Relaxed structures from a DFT study of interstitial H in amorphous In-Sn oxide (In:Sn = 9:1)

They can include metastable forms and reference structures, such as a clean host or a free molecule. Learned potentials proposed many of the starting structures, and made any amorphous part.

A periodic cell (HIn54O93Sn6, charge +1), relaxed in r2SCAN:
154
Lattice="12.6639 0 0 0 12.6639 0 0 0 12.6639" pbc="T T T"
O 0.526 4.343 0.018
O 11.169 6.139 0.175
In 10.745 4.106 0.265
O 11.578 2.123 0.44
O 3.353 2.759 0.64
O 8.637 3.565 0.614
O 11.251 11.573 0.63
In 1.212 2.398 0.738
In 7.18 5.239 0.659
In 3.993 4.874 0.801
O 1.629 0.329 1.01
In 10.225 0.639 1.118
O 6.111 1.981 1.153
In 10.51 7.754 1.425
O 7.578 9.201 1.397
O 5.479 6.263 1.491
In 5.643 8.328 1.501
O 3.759 9.077 1.617
O 1.539 10.306 1.629
O 2.261 5.934 1.815
In 1.79 8.184 1.772
In 7.337 11.381 1.806
In 0.175 5.432 1.875
O 8.386 0.554 1.994
In 0.181 11.851 1.975
In 3.394 11.155 2.246
O 8.882 6.735 2.334
O 12.444 7.449 2.287
In 4.437 2.004 2.393
O 11.046 4.413 2.409
O 5.403 11.789 2.381
Sn 7.616 2.373 2.485
O 0.896 3.355 2.647
O 7.198 4.446 2.68
O 4.322 4.114 2.797
O 11.409 0.61 2.935
O 10.354 9.181 2.977
O 3.365 0.491 3.272
In 9.239 4.996 3.431
In 8.31 8.551 3.408
In 11.68 2.606 3.577
In 2.443 4.52 3.592
In 5.614 5.708 3.607
O 6.23 7.851 3.602
O 9.159 2.838 3.717
O 7.724 10.595 3.714
O 6.16 1.757 3.817
O 0.885 11.823 3.949
O 1.428 8.536 4.065
In 11.91 8.508 4.166
O 3.783 6.846 4.308
O 3.96 10.534 4.326
O 1.031 5.715 4.542
In 5.334 12.286 4.473
In 4.779 8.678 4.894
In 2.258 1.069 4.954
O 2.918 3.138 5.043
O 0.228 1.615 5.141
O 10.89 6.922 5.097
In 1.877 10.412 5.162
In 11.944 12.27 5.229
O 11.209 3.656 5.309
O 5.549 4.762 5.443
O 8.574 5.344 5.359
Sn 2.146 7.145 5.46
O 8.592 8.563 5.505
In 5.715 2.687 5.647
In 8.483 10.749 5.614
O 12.344 10.027 5.655
O 4.383 1.043 5.796
In 12.085 5.451 5.947
O 6.829 12.064 5.933
O 9.961 12.195 5.956
O 2.897 8.874 6.234
In 9.283 3.467 6.266
O 2.107 12.123 6.355
Sn 9.287 6.892 6.498
O 5.349 7.962 6.769
O 7.403 2.759 6.854
O 0.562 7.289 6.894
In 2.92 3.905 6.955
O 3.102 6.007 6.981
In 12.516 2.419 7.111
O 0.748 4.433 7.228
In 5.52 5.888 7.208
O 12.279 0.251 7.332
O 10.381 5.165 7.357
O 10.355 2.143 7.564
In 12.158 9.09 7.567
O 7.76 10.214 7.649
O 4.603 11.094 7.559
In 3.523 0.292 7.706
O 2.206 2.093 7.669
O 7.595 6.643 7.741
O 10.318 8.082 7.785
Sn 6.493 11.891 7.909
Sn 10.294 0.124 7.95
O 4.883 3.988 8.017
In 3.369 9.459 8.146
O 10.914 10.786 8.178
O 5.482 0.909 8.267
In 6.575 8.578 8.296
In 1.512 6.175 8.478
O 1.277 9.969 8.502
O 8.415 0.118 8.732
In 6.477 2.591 8.756
In 9.407 9.589 8.939
In 0.499 11.885 8.937
In 11.132 4.578 9.245
O 12.489 2.881 9.27
O 2.33 0.084 9.507
O 5.537 6.349 9.529
O 2.542 7.779 9.53
O 4.948 9.231 9.481
In 2.01 2.506 9.736
O 2.381 4.658 9.747
O 7.523 4.016 9.831
O 11.337 0.009 9.874
In 7.792 6.135 9.917
O 7.95 8.386 9.898
O 6.501 11.395 9.86
O 9.842 6.016 10.017
O 12.625 6.059 9.97
O 11.811 8.992 10.121
O 4.084 2.559 10.309
In 4.53 4.609 10.251
In 1.257 9.097 10.671
O 9.227 10.713 10.736
O 6.856 1.472 10.786
In 4.38 7.718 10.795
Sn 8.018 12.361 10.806
In 11.632 1.74 10.931
O 10.367 3.447 10.924
In 11.085 7.249 11.027
O 0.629 11.088 11.086
In 8.364 2.82 11.338
O 1.091 1.644 11.386
In 11.192 10.685 11.437
In 5.218 10.774 11.351
In 1.438 5.794 11.515
O 3.205 9.803 11.553
O 9.378 0.908 11.734
O 3.546 6.03 11.743
In 2.156 12.425 11.691
In 5.06 1.85 11.992
O 7.769 6.652 11.992
In 7.979 8.859 11.983
O 5.626 4.184 12.131
O 5.74 8.793 12.054
O 4.214 12.493 12.063
O 1.123 7.749 12.299
O 10.138 8.752 12.299
O 7.126 11.36 12.373
H 3.186 9.592 12.514

A periodic cell (HIn54O93Sn6, charge +1), relaxed in HSE06:
154
Lattice="12.6639 0 0 0 12.6639 0 0 0 12.6639" pbc="T T T"
O 11.173 6.128 0.178
In 10.697 4.107 0.259
O 11.561 2.147 0.391
O 8.603 3.564 0.56
In 7.116 5.185 0.622
O 11.262 11.57 0.639
In 1.195 2.42 0.72
O 3.336 2.768 0.651
In 3.953 4.877 0.803
O 1.585 0.365 0.979
In 10.235 0.644 1.092
O 6.076 1.982 1.154
In 10.522 7.738 1.447
O 7.556 9.19 1.386
O 5.459 6.249 1.484
In 5.64 8.306 1.496
O 3.763 9.056 1.62
O 1.568 10.327 1.677
In 0.155 5.432 1.822
O 2.244 5.934 1.822
In 1.787 8.191 1.778
In 7.343 11.375 1.806
O 8.382 0.556 1.939
In 0.195 11.875 1.98
O 12.46 7.438 2.289
In 3.429 11.109 2.281
In 4.416 2.024 2.396
O 11.03 4.42 2.381
O 8.917 6.742 2.382
O 5.419 11.753 2.424
Sn 7.601 2.357 2.451
O 0.863 3.372 2.627
O 7.179 4.439 2.649
O 4.282 4.123 2.804
O 11.425 0.657 2.874
O 10.38 9.156 2.988
O 3.367 0.49 3.268
In 9.212 4.967 3.418
In 8.321 8.549 3.406
In 11.662 2.614 3.57
O 9.147 2.831 3.636
In 2.396 4.524 3.578
In 5.589 5.704 3.591
O 6.226 7.847 3.589
O 7.815 10.595 3.687
O 6.162 1.763 3.801
O 0.843 11.81 3.965
O 1.431 8.538 4.087
In 11.927 8.509 4.176
O 3.784 6.856 4.328
O 3.967 10.519 4.346
In 5.303 12.309 4.488
O 1.051 5.73 4.582
In 2.24 1.081 4.934
In 4.786 8.661 4.896
O 2.841 3.141 5.026
O 0.2 1.609 5.153
O 10.939 6.965 5.176
In 1.883 10.412 5.165
O 11.177 3.686 5.272
In 11.961 12.252 5.284
O 5.572 4.753 5.423
O 8.631 5.349 5.365
Sn 2.154 7.155 5.483
O 8.599 8.562 5.504
In 5.775 2.689 5.635
In 8.473 10.742 5.614
O 12.364 10.018 5.678
O 4.396 1.093 5.786
In 12.095 5.441 5.948
O 6.792 12.007 5.934
O 9.979 12.146 5.988
In 9.312 3.505 6.324
O 2.912 8.881 6.252
O 2.144 12.145 6.311
Sn 9.306 6.911 6.502
O 5.398 7.926 6.735
O 7.427 2.783 6.868
In 2.918 3.907 6.923
O 0.588 7.3 6.925
O 3.102 5.998 6.982
In 12.529 2.403 7.126
O 0.746 4.424 7.224
In 5.532 5.872 7.19
O 12.295 0.233 7.351
O 10.403 5.167 7.381
O 10.379 2.112 7.534
In 12.154 9.087 7.568
O 4.575 11.118 7.602
In 3.52 0.315 7.698
O 2.219 2.112 7.676
O 7.614 6.629 7.742
O 7.741 10.199 7.655
O 10.308 8.105 7.807
Sn 6.478 11.872 7.918
Sn 10.306 0.11 7.966
O 4.881 3.991 7.996
O 5.499 0.907 8.241
In 3.346 9.482 8.164
O 10.931 10.777 8.228
In 6.579 8.548 8.289
In 1.526 6.177 8.48
O 1.263 9.973 8.519
O 8.429 0.076 8.735
In 6.454 2.598 8.752
In 9.386 9.61 8.95
In 0.486 11.878 8.975
O 12.493 2.906 9.261
In 11.162 4.607 9.261
O 4.949 9.2 9.443
O 2.315 0.092 9.492
O 5.541 6.333 9.526
O 2.531 7.786 9.55
In 2.021 2.53 9.727
O 7.508 4.006 9.83
O 2.384 4.672 9.75
O 11.344 0.047 9.867
In 7.804 6.117 9.903
O 7.949 8.376 9.901
O 6.494 11.393 9.867
O 9.85 6.021 10.032
O 12.638 6.077 9.975
In 4.52 4.62 10.25
O 11.826 8.992 10.203
O 4.091 2.575 10.301
In 1.265 9.107 10.695
O 9.237 10.715 10.749
O 6.854 1.467 10.776
In 4.387 7.718 10.776
Sn 8.013 12.349 10.81
In 11.651 1.77 10.91
O 10.367 3.455 10.906
In 11.081 7.248 11.045
O 0.634 11.098 11.102
In 8.381 2.793 11.296
O 1.102 1.675 11.364
In 5.228 10.785 11.37
In 1.452 5.822 11.506
O 3.228 9.802 11.549
In 11.186 10.66 11.472
O 9.366 0.899 11.72
O 3.552 6.041 11.739
In 2.15 12.459 11.682
In 5.056 1.853 11.982
O 7.737 6.603 11.982
O 5.735 8.789 12.046
In 7.964 8.775 11.995
O 4.202 12.507 12.034
O 5.574 4.172 12.133
O 1.151 7.761 12.317
O 10.106 8.715 12.326
O 7.099 11.394 12.382
H 3.209 9.584 12.503
O 0.559 4.364 12.658

A periodic cell (In54O93Sn6), relaxed in r2SCAN:
153
Lattice="12.6639 0 0 0 12.6639 0 0 0 12.6639" pbc="T T T"
O 0.544 4.36 0.035
O 11.197 6.166 0.167
In 10.791 4.126 0.257
O 11.582 2.126 0.466
O 3.365 2.777 0.645
O 8.681 3.624 0.592
In 7.195 5.234 0.632
In 1.237 2.387 0.743
O 11.206 11.531 0.718
In 4.005 4.867 0.793
O 1.638 0.319 0.992
In 10.23 0.643 1.161
O 6.135 2.009 1.183
In 10.54 7.762 1.427
O 7.548 9.189 1.374
O 5.492 6.242 1.467
In 5.628 8.305 1.476
O 1.616 10.311 1.557
O 2.298 5.951 1.812
In 1.857 8.202 1.784
In 7.324 11.379 1.808
In 0.22 5.44 1.908
O 8.385 0.554 2.041
In 0.213 11.835 1.961
O 3.829 8.99 2.102
O 8.906 6.737 2.314
O 12.486 7.468 2.294
In 3.414 11.142 2.294
In 4.434 2.003 2.392
O 11.078 4.417 2.413
O 5.407 11.811 2.419
Sn 7.601 2.365 2.549
O 0.963 3.393 2.663
O 7.23 4.448 2.665
O 4.357 4.116 2.792
O 11.442 0.635 2.953
O 10.363 9.17 2.984
O 3.352 0.513 3.291
In 9.26 4.997 3.405
In 8.312 8.537 3.405
In 11.765 2.623 3.575
In 2.523 4.618 3.633
In 5.664 5.704 3.593
O 6.255 7.811 3.575
O 7.743 10.58 3.702
O 9.146 2.849 3.769
O 6.136 1.765 3.86
O 0.862 11.746 3.94
O 1.447 8.561 4.124
In 11.935 8.531 4.179
O 3.747 6.76 4.334
O 3.957 10.596 4.412
In 5.322 12.314 4.51
O 1.044 5.748 4.573
In 4.723 8.666 4.762
In 2.291 1.122 4.989
O 0.261 1.618 5.141
O 2.971 3.196 5.069
O 10.915 6.946 5.112
In 1.889 10.422 5.243
In 11.956 12.27 5.229
O 11.241 3.66 5.3
O 8.61 5.359 5.333
O 5.613 4.77 5.416
Sn 2.152 7.179 5.529
O 8.616 8.571 5.511
In 8.478 10.758 5.609
In 5.663 2.716 5.693
O 12.329 10.031 5.689
O 4.368 1.054 5.834
O 9.952 12.207 5.945
In 12.094 5.461 5.953
O 6.811 12.051 5.953
In 9.282 3.457 6.203
O 2.937 8.887 6.324
O 2.092 12.165 6.362
Sn 9.309 6.893 6.498
O 5.485 7.894 6.551
O 7.415 2.745 6.827
O 0.557 7.303 6.935
In 2.889 3.933 6.997
O 3.11 6.028 7.033
In 12.513 2.42 7.113
O 0.733 4.453 7.25
In 5.503 5.883 7.171
O 12.252 0.258 7.318
O 10.389 5.172 7.353
O 10.338 2.167 7.538
O 2.174 2.113 7.648
In 12.142 9.103 7.601
O 7.766 10.24 7.642
O 4.564 11.143 7.64
In 3.495 0.327 7.745
O 7.621 6.619 7.735
O 10.31 8.08 7.821
Sn 10.261 0.152 7.939
O 4.901 3.938 7.946
Sn 6.471 11.897 7.936
In 6.612 8.548 8.138
O 10.886 10.803 8.196
O 5.482 0.93 8.285
In 3.306 9.572 8.292
In 1.497 6.2 8.518
O 1.214 10.016 8.505
O 8.38 0.133 8.743
In 6.537 2.585 8.741
In 9.384 9.606 8.948
In 0.415 11.91 8.982
In 11.123 4.562 9.239
O 12.485 2.875 9.266
O 5.02 9.08 9.339
O 2.24 0.176 9.494
O 5.534 6.261 9.486
O 2.506 7.788 9.593
In 1.987 2.483 9.747
O 2.38 4.645 9.722
O 11.25 0.089 9.83
O 7.567 4.005 9.824
In 7.775 6.141 9.903
O 7.917 8.396 9.873
O 6.475 11.384 9.885
O 9.82 5.982 10.047
O 12.614 6.036 10.003
In 4.516 4.566 10.229
O 11.836 8.98 10.164
O 4.067 2.541 10.305
In 4.403 7.67 10.711
O 6.868 1.482 10.799
In 1.301 9.205 10.755
O 9.206 10.716 10.751
Sn 7.992 12.361 10.83
O 10.393 3.433 10.932
In 11.658 1.734 10.956
In 11.063 7.249 11.006
O 3.093 10.332 10.979
O 0.473 11.168 11.114
In 5.102 10.826 11.334
O 1.089 1.634 11.413
In 8.391 2.816 11.35
In 1.448 5.834 11.536
In 11.136 10.62 11.526
O 3.564 6.003 11.721
In 2.212 12.321 11.667
O 9.354 0.889 11.792
In 7.911 8.913 11.949
In 5.075 1.885 12.004
O 7.66 6.704 11.965
O 5.64 4.16 12.112
O 5.561 8.839 12.062
O 4.258 12.589 12.162
O 1.232 7.796 12.336
O 10.095 8.742 12.303
O 7.113 11.314 12.378

A periodic cell (HIn54O93Sn6, charge -1), relaxed in r2SCAN:
154
Lattice="12.6639 0 0 0 12.6639 0 0 0 12.6639" pbc="T T T"
O 11.247 6.212 0.078
In 10.857 4.162 0.25
O 0.499 4.364 0.176
O 11.576 2.12 0.474
O 8.731 3.674 0.529
O 3.354 2.765 0.629
In 7.169 5.186 0.553
In 3.958 4.845 0.738
H 4.454 10.511 0.69
O 11.205 11.514 0.707
In 1.236 2.382 0.779
O 1.594 0.311 0.941
In 10.228 0.634 1.16
O 6.149 2.068 1.163
O 7.47 9.201 1.318
O 5.465 6.229 1.359
In 10.575 7.754 1.387
In 5.542 8.313 1.403
O 1.694 10.294 1.606
O 2.285 5.968 1.763
In 7.281 11.409 1.831
In 1.848 8.207 1.9
In 0.237 11.791 1.937
O 8.389 0.567 2.064
In 0.262 5.388 2.173
In 3.546 11.128 2.237
O 8.938 6.746 2.271
O 12.468 7.437 2.328
In 4.441 1.941 2.368
O 11.076 4.401 2.424
O 3.843 8.795 2.437
O 5.458 12.069 2.529
Sn 7.569 2.353 2.588
O 7.252 4.452 2.593
O 1.016 3.367 2.749
O 4.374 4.101 2.736
O 11.436 0.619 2.939
O 10.347 9.176 2.934
O 3.236 0.554 3.272
In 8.291 8.525 3.349
In 9.245 4.997 3.355
In 5.699 5.693 3.496
O 6.267 7.763 3.488
In 11.776 2.582 3.575
In 2.645 4.666 3.714
O 7.707 10.55 3.69
O 9.12 2.857 3.784
O 6.095 1.84 3.892
O 0.751 11.628 3.925
O 1.407 8.541 4.154
In 11.887 8.566 4.181
O 3.672 6.628 4.35
O 3.974 10.634 4.391
O 1.004 5.729 4.522
In 4.653 8.62 4.6
In 5.325 12.339 4.598
In 2.31 1.187 5.029
O 0.261 1.576 5.125
O 10.915 6.953 5.105
O 3.074 3.258 5.161
In 1.911 10.431 5.212
In 11.931 12.232 5.229
O 11.245 3.611 5.3
O 5.717 4.823 5.33
O 8.634 5.355 5.288
O 8.622 8.563 5.473
Sn 2.114 7.18 5.563
In 8.446 10.738 5.6
In 5.563 2.801 5.716
O 12.282 10.007 5.713
O 4.355 1.055 5.863
In 12.062 5.445 5.933
O 9.918 12.187 5.937
O 6.815 12.043 6.007
In 9.251 3.429 6.145
O 2.92 8.896 6.318
O 2.072 12.161 6.338
O 5.514 7.874 6.372
Sn 9.3 6.881 6.471
O 7.405 2.693 6.757
O 3.087 6.06 7.029
O 0.527 7.277 6.961
In 12.475 2.401 7.074
In 2.829 3.949 7.123
In 5.439 5.894 7.072
O 0.65 4.451 7.246
O 12.2 0.24 7.301
O 10.365 5.156 7.322
O 10.293 2.152 7.529
O 2.103 2.056 7.56
In 12.106 9.089 7.605
O 7.74 10.221 7.637
O 4.539 11.148 7.628
In 3.476 0.322 7.743
O 7.597 6.596 7.674
O 4.961 3.868 7.786
O 10.276 8.07 7.823
Sn 10.216 0.142 7.932
In 6.598 8.507 8.01
Sn 6.435 11.86 7.99
O 10.838 10.795 8.209
O 5.465 0.905 8.33
In 3.27 9.622 8.325
O 1.163 10.017 8.488
In 1.472 6.211 8.572
In 6.594 2.544 8.682
O 8.339 0.108 8.758
In 9.33 9.602 8.946
In 0.367 11.901 8.958
O 12.466 2.827 9.233
In 11.14 4.525 9.195
O 4.994 8.919 9.182
O 2.495 4.509 9.304
O 5.513 6.17 9.425
O 2.17 0.201 9.458
O 2.448 7.794 9.617
In 1.948 2.446 9.692
O 11.221 0.078 9.829
O 7.617 3.968 9.768
In 7.762 6.101 9.824
O 7.89 8.351 9.826
O 9.82 5.953 9.95
O 6.417 11.326 9.942
In 4.475 4.51 10.144
O 12.653 5.979 10.091
O 11.843 8.974 10.167
O 4.026 2.513 10.259
In 4.37 7.587 10.617
O 3.117 10.38 10.735
O 6.886 1.501 10.784
In 1.306 9.255 10.758
O 9.153 10.698 10.762
O 10.44 3.44 10.923
In 10.984 7.253 10.929
Sn 7.943 12.352 10.851
In 11.654 1.714 10.967
O 0.458 11.19 11.116
In 8.443 2.809 11.322
O 1.079 1.692 11.413
In 11.102 10.625 11.507
In 5.057 10.837 11.508
O 3.393 5.885 11.602
In 2.199 12.379 11.614
O 9.356 0.87 11.786
In 1.266 5.989 11.82
O 7.72 6.631 11.897
In 7.877 8.817 11.915
O 4.212 0.049 12.044
In 5.085 1.934 11.964
O 5.6 4.162 12.038
O 5.555 8.699 11.96
O 10.059 8.73 12.271
O 1.274 7.962 12.427
O 7.061 11.411 12.427

A periodic cell (HIn54O93Sn6, charge -1), relaxed in HSE06:
154
Lattice="12.6639 0 0 0 12.6639 0 0 0 12.6639" pbc="T T T"
O 11.227 6.204 0.085
In 10.833 4.163 0.23
O 0.506 4.394 0.16
O 11.572 2.145 0.403
O 8.72 3.692 0.465
In 7.134 5.145 0.518
O 3.336 2.785 0.641
In 3.935 4.856 0.748
H 4.473 10.512 0.688
O 11.209 11.518 0.719
In 1.223 2.404 0.752
O 1.559 0.342 0.912
In 10.238 0.653 1.123
O 6.111 2.055 1.184
O 7.452 9.189 1.304
O 5.465 6.22 1.353
In 10.575 7.732 1.408
In 5.542 8.298 1.396
O 1.709 10.313 1.651
O 2.278 5.969 1.783
In 7.298 11.408 1.83
In 1.84 8.215 1.909
In 0.245 11.822 1.94
O 8.394 0.587 2.03
In 0.247 5.382 2.135
In 3.584 11.078 2.245
O 8.955 6.744 2.315
O 12.475 7.42 2.327
In 4.405 1.982 2.379
O 11.062 4.389 2.403
O 3.845 8.774 2.418
Sn 7.539 2.331 2.598
O 7.246 4.434 2.558
O 5.483 12.001 2.574
O 1.006 3.39 2.73
O 4.352 4.123 2.744
O 11.464 0.689 2.855
O 10.367 9.143 2.944
O 3.257 0.555 3.283
In 9.229 4.966 3.344
In 8.301 8.518 3.355
In 5.71 5.684 3.477
O 6.265 7.756 3.484
In 11.812 2.589 3.578
In 2.627 4.703 3.713
O 7.811 10.55 3.658
O 9.06 2.858 3.8
O 6.071 1.845 3.894
O 0.674 11.582 3.928
O 1.401 8.54 4.162
In 11.898 8.568 4.191
O 3.662 6.643 4.372
O 3.974 10.601 4.393
O 1.009 5.75 4.551
In 4.652 8.593 4.598
In 5.282 12.348 4.609
In 2.315 1.215 5.025
O 0.257 1.56 5.136
O 3.028 3.275 5.142
O 10.953 6.989 5.173
In 1.916 10.43 5.187
O 11.239 3.624 5.271
O 5.729 4.828 5.31
O 8.688 5.361 5.289
In 11.96 12.196 5.305
O 8.617 8.557 5.477
Sn 2.104 7.19 5.583
In 8.434 10.731 5.599
In 5.593 2.811 5.722
O 12.3 9.984 5.743
O 4.357 1.087 5.864
In 12.065 5.434 5.933
O 6.776 11.99 6.002
O 9.94 12.132 5.971
In 9.261 3.429 6.139
O 2.901 8.905 6.328
O 2.099 12.169 6.284
O 5.512 7.866 6.374
Sn 9.318 6.891 6.478
O 7.415 2.714 6.775
O 3.087 6.059 7.029
O 0.546 7.277 6.999
In 12.479 2.391 7.078
In 2.823 3.953 7.103
In 5.425 5.892 7.052
O 0.656 4.437 7.227
O 12.219 0.225 7.324
O 10.382 5.156 7.33
O 10.31 2.119 7.474
O 2.12 2.06 7.558
In 12.109 9.081 7.617
O 7.728 10.211 7.643
In 3.469 0.322 7.731
O 4.956 3.869 7.74
O 7.607 6.603 7.672
O 4.522 11.161 7.668
O 10.267 8.097 7.836
Sn 10.227 0.133 7.944
In 6.601 8.494 8.006
Sn 6.429 11.852 7.996
O 5.476 0.902 8.307
In 3.259 9.623 8.326
O 10.865 10.79 8.264
O 1.157 10.011 8.516
In 1.493 6.212 8.58
In 6.561 2.557 8.681
O 8.354 0.069 8.757
In 9.316 9.623 8.956
In 0.347 11.884 8.998
O 4.981 8.894 9.147
O 12.478 2.86 9.213
In 11.162 4.558 9.195
O 2.506 4.507 9.292
O 2.157 0.198 9.444
O 5.506 6.155 9.423
O 2.449 7.791 9.645
In 1.973 2.447 9.671
O 11.227 0.134 9.81
O 7.588 3.965 9.771
In 7.771 6.093 9.807
O 7.891 8.353 9.832
O 9.828 5.971 9.947
O 6.417 11.331 9.947
O 0.004 5.989 10.092
O 4.051 2.529 10.25
In 4.462 4.524 10.165
O 11.863 8.964 10.252
In 4.378 7.59 10.604
O 6.889 1.497 10.778
In 1.32 9.265 10.782
O 3.119 10.387 10.754
O 9.173 10.706 10.773
In 11.685 1.756 10.93
O 10.439 3.453 10.888
Sn 7.944 12.344 10.855
In 10.98 7.249 10.95
O 0.449 11.197 11.13
In 8.46 2.792 11.283
O 1.101 1.724 11.385
In 5.058 10.854 11.516
O 3.392 5.889 11.606
In 11.099 10.583 11.557
In 2.193 12.396 11.606
O 9.34 0.868 11.776
In 1.277 6.012 11.809
O 7.687 6.597 11.879
In 7.864 8.754 11.923
O 4.2 0.063 12.023
In 5.087 1.932 11.964
O 5.541 8.695 11.955
O 5.562 4.151 12.052
O 10.032 8.701 12.298
O 1.294 7.966 12.443
O 7.048 11.441 12.435

A periodic cell (HIn54O93Sn6, charge +1), relaxed in r2SCAN:
154
Lattice="12.6639 0 0 0 12.6639 0 0 0 12.6639" pbc="T T T"
O 11.288 6.195 0.061
In 10.86 4.155 0.248
O 0.559 4.328 0.155
O 11.656 2.122 0.463
O 8.722 3.663 0.611
In 7.182 5.29 0.647
H 0.444 9.691 0.626
O 11.137 11.63 0.635
O 3.383 2.742 0.708
In 3.995 4.906 0.749
In 1.291 2.34 0.788
O 1.773 12.638 1.011
In 10.193 0.731 1.12
O 6.157 2.094 1.197
O 5.438 6.374 1.428
In 10.607 7.732 1.387
O 7.453 9.21 1.365
In 5.451 8.473 1.521
O 0.67 9.889 1.542
O 3.595 9.449 1.677
O 2.312 5.989 1.782
In 7.384 11.413 1.788
In 3.552 11.628 1.841
In 1.864 8.152 1.893
O 8.383 0.617 2.036
In 0.065 11.858 1.982
In 0.279 5.336 2.118
O 8.92 6.753 2.253
O 11.089 4.383 2.412
O 12.465 7.329 2.358
O 5.516 11.975 2.426
In 4.516 2.139 2.485
Sn 7.626 2.422 2.569
O 1.043 3.322 2.738
O 7.226 4.517 2.651
O 4.38 4.228 2.766
O 11.417 0.662 2.897
O 10.376 9.161 2.918
O 3.355 0.636 3.252
In 8.321 8.57 3.336
In 9.273 5.036 3.378
O 6.203 7.94 3.542
In 11.751 2.587 3.604
In 5.674 5.815 3.565
In 2.61 4.623 3.719
O 7.837 10.623 3.666
O 9.17 2.898 3.778
O 6.167 1.866 3.898
O 0.862 11.699 3.866
O 1.486 8.559 4.073
In 11.944 8.556 4.125
O 3.765 6.878 4.274
O 4.083 10.586 4.362
O 1.076 5.744 4.539
In 5.362 12.316 4.505
In 4.812 8.734 4.929
In 2.342 1.186 5.009
O 0.287 1.576 5.126
O 3.114 3.234 5.15
O 10.954 6.977 5.116
In 2.036 10.444 5.085
O 11.291 3.649 5.314
O 8.647 5.381 5.311
In 12.076 12.2 5.325
O 5.673 4.854 5.374
Sn 2.186 7.196 5.527
O 8.607 8.569 5.462
In 8.529 10.759 5.595
In 5.634 2.792 5.741
O 12.377 10.01 5.653
O 4.404 1.03 5.82
O 6.845 12.02 5.944
In 12.112 5.479 5.956
O 10.009 12.205 5.958
In 9.316 3.475 6.184
O 2.949 8.917 6.309
O 2.085 12.145 6.283
Sn 9.325 6.909 6.475
O 5.494 7.899 6.661
O 7.47 2.716 6.772
O 0.601 7.282 6.933
O 3.142 6.034 6.978
In 12.545 2.42 7.096
In 2.912 3.925 7.134
In 5.543 5.862 7.178
O 12.269 0.282 7.35
O 0.706 4.442 7.251
O 10.41 5.178 7.339
In 12.168 9.083 7.54
O 2.163 2.042 7.582
O 10.372 2.205 7.577
O 4.578 11.109 7.623
In 3.497 0.284 7.695
O 7.646 6.617 7.734
O 7.802 10.241 7.652
O 10.325 8.097 7.793
Sn 10.263 0.183 7.943
O 5.028 3.843 7.863
Sn 6.48 11.883 7.916
In 6.66 8.552 8.207
O 10.943 10.82 8.19
O 5.482 0.908 8.287
In 3.333 9.55 8.302
In 1.54 6.168 8.541
O 1.216 9.988 8.496
O 8.361 0.205 8.737
In 6.685 2.484 8.697
In 9.43 9.617 8.942
In 0.368 11.859 8.975
In 11.164 4.509 9.212
O 12.545 2.832 9.308
O 2.579 4.468 9.313
O 2.21 0.157 9.45
O 5.039 9.043 9.393
O 5.542 6.186 9.488
O 2.533 7.776 9.558
In 1.993 2.404 9.73
O 7.576 3.962 9.825
O 11.247 0.078 9.852
In 7.797 6.094 9.873
O 7.981 8.377 9.893
O 6.463 11.392 9.871
O 9.843 5.929 9.976
O 0.023 5.991 10.042
O 11.809 8.974 10.133
In 4.553 4.448 10.19
O 4.023 2.444 10.41
In 4.385 7.557 10.699
In 1.292 9.187 10.651
O 9.194 10.751 10.705
O 6.847 1.481 10.843
O 3.091 10.366 10.829
Sn 7.972 12.372 10.832
O 10.43 3.428 10.943
In 10.99 7.259 10.927
In 11.683 1.716 10.978
O 0.464 11.116 11.128
In 5.113 10.717 11.283
In 8.399 2.836 11.385
O 1.149 1.556 11.49
In 11.096 10.644 11.497
O 3.394 5.869 11.607
In 2.232 12.272 11.553
O 9.342 0.922 11.768
In 1.263 5.96 11.775
O 7.732 6.659 11.927
In 7.89 8.84 11.981
In 5.077 1.828 12.076
O 5.62 4.206 12.121
O 5.523 8.754 12.054
O 10.079 8.748 12.287
O 1.266 7.943 12.365
O 7.097 11.313 12.365
O 4.24 12.432 12.369
